Relaxed structures from a DFT study of an N vacancy near the interface of SiO2 on GaN(1-100)

They can include metastable forms and reference structures, such as a clean host or a free molecule. Learned potentials proposed many of the starting structures, and made any amorphous part.

A reaction's end (Ga80H6N79O70Si35, charge +1), relaxed in HSE06:
270
Lattice="12.7344 0 0 0 10.3688 0 -0.7418 0.9081 25.2844" pbc="T T T"
N 10.872 4.678 0.432
Ga 10.888 2.703 0.586
N 4.554 4.819 0.621
Ga 10.916 7.91 0.635
Ga 1.377 8.026 0.601
N 10.838 9.864 0.628
N 1.449 10.016 0.594
Ga 1.387 2.777 0.671
N 7.692 4.592 0.699
N 1.377 4.729 0.664
Ga 7.723 7.998 0.676
Ga 4.577 2.863 0.79
Ga 4.534 8.041 0.785
N 4.605 9.995 0.813
Ga 7.716 2.677 0.929
N 7.682 9.966 0.89
Ga 12.503 0.22 1.477
Ga 9.316 5.345 1.54
Ga 12.465 5.406 1.463
N 12.496 2.17 1.565
Ga 6.15 5.411 1.639
Ga 2.95 5.464 1.581
N 9.326 7.293 1.613
N 12.531 7.358 1.577
Ga 9.332 0.192 1.7
Ga 2.972 0.267 1.674
N 9.387 2.136 1.716
N 2.965 2.218 1.672
N 2.906 7.405 1.662
N 6.143 7.353 1.666
Ga 6.132 0.251 1.815
N 6.096 2.189 1.821
N 12.49 4.773 3.345
Ga 12.496 2.81 3.399
N 2.957 4.798 3.427
N 9.332 4.761 3.415
Ga 9.335 7.958 3.442
Ga 12.515 7.995 3.403
N 12.513 9.959 3.361
Ga 2.953 2.843 3.486
Ga 9.357 2.808 3.505
N 6.137 4.79 3.485
Ga 2.93 8.014 3.482
Ga 6.145 7.988 3.495
N 9.337 9.916 3.509
N 2.953 9.971 3.486
Ga 6.135 2.841 3.589
N 6.135 9.937 3.592
Ga 1.339 0.241 4.346
Ga 1.338 5.419 4.322
Ga 10.93 5.408 4.33
Ga 4.529 0.24 4.433
Ga 7.755 0.219 4.427
Ga 10.947 0.214 4.356
N 1.343 2.197 4.368
N 4.523 2.194 4.446
N 7.76 2.178 4.437
N 10.948 2.171 4.4
Ga 4.533 5.432 4.385
Ga 7.752 5.411 4.375
N 1.341 7.37 4.392
N 4.53 7.377 4.403
N 7.746 7.355 4.399
N 10.941 7.358 4.369
Ga 1.35 2.832 6.198
Ga 10.928 2.826 6.217
N 1.35 4.788 6.185
N 4.546 4.792 6.233
N 7.748 4.781 6.226
N 10.925 4.781 6.192
Ga 1.36 8.014 6.214
Ga 4.544 8.014 6.23
Ga 7.74 8.006 6.222
Ga 10.938 8.004 6.199
N 1.356 9.971 6.195
N 10.936 9.959 6.206
Ga 4.542 2.839 6.254
Ga 7.754 2.827 6.252
N 4.538 9.965 6.256
N 7.745 9.958 6.257
N 2.938 2.198 7.135
N 12.507 2.192 7.147
Ga 2.937 5.428 7.12
Ga 6.152 5.426 7.136
Ga 9.345 5.417 7.135
Ga 12.505 5.426 7.125
N 9.345 7.369 7.121
Ga 2.939 10.613 7.126
Ga 6.14 10.607 7.138
Ga 9.347 10.607 7.126
Ga 12.514 10.605 7.123
N 6.151 2.196 7.155
N 9.346 2.194 7.173
N 2.949 7.38 7.155
N 6.139 7.377 7.154
N 12.522 7.377 7.169
Ga 2.955 2.844 8.948
Ga 9.336 8.023 8.927
Ga -0.234 2.847 8.959
Ga 6.157 2.845 8.975
Ga 9.33 2.841 9.002
N -0.234 4.801 8.987
N 2.937 4.798 8.971
N 6.16 4.8 8.99
N 9.346 4.788 8.995
Ga -0.193 8.018 8.999
Ga 2.973 8.032 8.98
Ga 6.139 8.021 8.983
N -0.219 9.969 8.969
N 2.949 9.979 8.961
N 6.137 9.971 8.969
N 9.337 9.979 8.968
N 1.359 2.198 9.853
N 4.557 2.196 9.857
N 7.733 2.219 9.944
N 10.927 2.218 9.935
Ga 1.351 5.45 9.899
Ga 4.543 5.446 9.86
Ga 7.761 5.415 9.921
Ga 10.921 5.412 9.942
N 7.76 7.37 9.857
N 10.917 7.366 9.873
Ga 1.371 10.606 9.879
Ga 4.541 10.605 9.876
Ga 7.726 10.631 9.855
Ga 10.93 10.634 9.858
N 1.423 7.395 9.974
N 4.539 7.398 9.951
Ga 1.37 2.84 11.64
Ga 7.769 8.043 11.638
Ga 10.877 8.079 11.631
Ga 4.553 2.86 11.651
N 4.536 4.819 11.674
N 1.394 9.96 11.709
N 4.52 9.971 11.7
N 7.709 9.985 11.663
N 10.91 9.987 11.686
Ga 10.938 2.812 11.78
Ga 7.708 2.853 11.795
N 1.314 4.848 11.75
N 7.787 4.799 11.794
N 10.906 4.797 11.831
Ga 4.565 8.037 11.801
Ga 1.489 8.063 11.82
H -0.202 7.59 12.03
N 2.956 2.241 12.516
N -0.16 2.062 12.622
N 9.326 2.161 12.643
Ga 6.133 5.392 12.631
N 6.229 7.348 12.579
Ga -0.217 10.44 12.647
Ga 6.117 10.566 12.642
Ga 9.293 10.603 12.582
N 6.093 2.161 12.711
Ga 2.967 5.412 12.665
N 9.37 7.441 12.676
Ga 2.965 10.63 12.693
Ga -0.242 5.154 12.848
Ga 9.328 5.445 12.836
N 3.023 7.382 13.061
H 9.341 2.429 13.627
H 12.226 6.651 13.819
O -0.233 9.126 14.007
Si 2.911 2.858 14.166
O 2.828 4.443 14.164
O 5.985 4.439 14.164
Si 6.298 7.983 14.222
O 6.041 9.554 14.159
O 9.172 9.794 14.179
H 2.846 10.261 14.164
Si 0.068 2.581 14.282
Si 5.78 2.867 14.32
O -0.242 4.146 14.339
Si 9.158 8.206 14.282
O 9.441 5.106 14.622
O 1.565 2.213 14.792
O 4.301 2.375 14.808
Si 11.982 7.862 14.81
O 5.12 7.086 14.876
Si 3.553 7.52 14.881
O 7.752 7.626 14.851
O 11.766 1.646 15.088
O 10.425 7.769 15.169
O 6.72 2.222 15.423
O 3.663 8.949 15.671
O 2.741 6.515 15.85
O 0.018 7.314 16.063
Si 9.4 4.669 16.175
O 10.33 3.363 16.358
Si 11.338 2.157 16.57
O 7.932 4.168 16.603
Si 7.266 2.732 16.857
O 8.185 1.469 17.192
O -0.06 2.682 17.288
O 9.833 5.736 17.313
Si 3.885 9.187 17.284
O 10.714 0.929 17.389
Si 2.774 6.441 17.497
O 2.765 10.303 17.632
Si 0.079 7.604 17.662
O 0.356 9.194 17.713
O 3.653 7.721 17.938
O 5.264 9.652 18.008
O 6.246 2.982 18.062
O 3.429 5.103 18.108
O 1.286 6.628 18.106
Si 9.317 1.017 18.206
O 11.48 7.308 18.478
Si 1.455 10.034 18.539
Si 10.123 6.464 18.728
Si 0.407 2.537 18.827
O 8.994 9.951 18.781
O 1.601 3.547 19.041
O 0.865 1.026 19.113
O 8.885 7.419 19.135
O 9.43 2.185 19.318
Si 3.081 4.045 19.303
O 4.1 2.804 19.36
Si 5.688 2.561 19.512
Si 5.625 9.852 19.607
O 1.88 9.046 19.708
O 6.031 1.026 19.821
O 11.94 2.931 19.806
Si 8.531 8.831 19.83
O 10.404 5.516 20.017
O 6.921 8.962 20.039
Si 10.591 2.334 20.441
O 4.328 9.578 20.556
O 6.324 3.405 20.742
O 3.109 4.701 20.767
O 10.902 0.838 20.92
O 3.329 7.247 20.913
Si 2.939 8.789 20.876
O 8.143 5.253 21.206
O 5.468 5.815 21.219
O 9.425 9.031 21.183
Si 9.732 4.981 21.392
O 10.049 3.396 21.521
Si 3.872 5.886 21.516
Si 6.649 4.757 21.56
O 12.055 8.94 21.781
Si 10.704 9.853 21.777
O 2.059 9.133 22.172
O 10.33 5.665 22.762
Si 0.571 9.259 22.799
O 3.474 5.777 23.092
O 0.293 10.843 23.12
O 6.633 4.658 23.182
O 10.496 10.393 23.28
O 2.612 0.885 23.836
O 8.195 11.021 23.814
O 8.251 6.564 23.944
O 5.412 11.059 23.879
Si 9.854 6.421 24.121
O 5.611 6.814 24.141
O 0.532 8.399 24.159
Si 9.729 1.007 24.268
Si 1.078 1.27 24.253
Si 6.87 5.835 24.254
O 10.079 2.567 24.363
O 0.764 2.83 24.358
Si 4.02 6.604 24.358
O 10.419 7.882 24.365
H 7.042 8.712 24.447
Si 6.846 1.15 24.532
Si 4.015 1.289 24.489
O 4.065 2.881 24.537
O 3.451 8.078 24.512
O 6.949 2.72 24.654
H 0.664 5.978 24.985
